Relaxed structures: Au(111) on Ti-ended PbTiO3(100) (tetragonal perovskite structure)

The metal film is strained to fit the substrate, and the learned potential PET-MAD placed it. DFT then relaxed the substrate's upper half and the film's two nearest planes, with the rest of the film rigid.

The substrate's slab alone (36 O, 12 Pb and 12 Ti atoms), relaxed in r2SCAN+rVV10:
60
Lattice="0 8.43 0 -7.7487 -4.215 0 0 0 30.7301" pbc="T T F"
O -5.811 -1.596 5.501
Pb -3.878 -0.216 5.5
O -5.811 2.619 5.501
O -1.937 2.619 5.501
Pb -3.878 3.999 5.5
Pb -0.003 3.999 5.5
O -1.937 6.834 5.501
Pb -0.003 8.214 5.5
Ti -5.812 -1.983 7.343
O -5.81 0.454 7.339
O -1.935 0.454 7.339
Ti -5.812 2.232 7.343
Ti -1.937 2.232 7.343
O -5.81 4.669 7.339
O -1.935 4.669 7.339
Ti -1.937 6.447 7.343
O -3.874 -1.585 7.377
O -3.874 2.63 7.377
O 0 2.63 7.377
O 0 6.845 7.377
O -5.812 -1.606 9.332
Pb -3.874 -0.023 9.332
O -5.812 2.609 9.332
O -1.937 2.609 9.332
Pb -3.874 4.192 9.332
Pb 0 4.192 9.332
O -1.937 6.824 9.332
Pb 0 8.407 9.332
Ti -5.811 -1.957 11.228
Ti -5.811 2.258 11.228
Ti -1.937 2.258 11.228
Ti -1.937 6.473 11.228
O -3.874 -1.597 11.263
O -5.811 0.498 11.259
O -1.937 0.498 11.259
O -3.874 2.618 11.263
O 0 2.618 11.263
O -5.811 4.713 11.259
O -1.937 4.713 11.259
O 0 6.833 11.263
O -5.811 -1.627 13.215
O -5.811 2.588 13.215
O -1.937 2.588 13.215
O -1.937 6.803 13.215
Pb -3.874 0.068 13.357
Pb 0 0.068 13.357
Pb -3.874 4.282 13.357
Pb 0 4.282 13.357
Ti -5.811 -1.933 15.017
Ti -5.811 2.282 15.017
Ti -1.937 2.282 15.017
Ti -1.937 6.497 15.017
O -5.811 0.527 15.07
O -1.937 0.527 15.07
O -5.811 4.742 15.07
O -1.937 4.742 15.07
O -3.874 -1.616 15.217
O -3.874 2.599 15.217
O 0 2.599 15.217
O 0 6.814 15.217

The strained film alone (36 Au atoms), relaxed in r2SCAN+rVV10:
36
Lattice="0 8.43 0 -7.7487 -4.215 0 0 0 30.7301" pbc="T T F"
Au -6.33 -2.06 17.488
Au -3.747 -0.655 17.488
Au -6.33 0.75 17.488
Au -1.164 0.75 17.488
Au -3.747 2.155 17.488
Au -6.33 3.56 17.488
Au -1.164 3.56 17.488
Au -3.747 4.965 17.488
Au -1.164 6.37 17.488
Au -7.235 -3.468 19.895
Au -4.652 -2.063 19.895
Au -7.235 -0.658 19.895
Au -2.07 -0.658 19.895
Au -4.652 0.747 19.895
Au -7.235 2.152 19.895
Au -2.07 2.152 19.895
Au -4.652 3.557 19.895
Au -2.07 4.962 19.895
Au -5.556 -0.644 22.237
Au -2.973 0.761 22.237
Au -5.556 2.166 22.237
Au -0.39 2.166 22.237
Au -2.973 3.57 22.237
Au -5.556 4.975 22.237
Au -0.39 4.975 22.237
Au -2.973 6.38 22.237
Au -0.39 7.785 22.237
Au -6.417 -2.049 24.605
Au -3.834 -0.644 24.605
Au -6.417 0.761 24.605
Au -1.251 0.761 24.605
Au -3.834 2.166 24.605
Au -6.417 3.57 24.605
Au -1.251 3.571 24.605
Au -3.834 4.976 24.605
Au -1.251 6.38 24.605
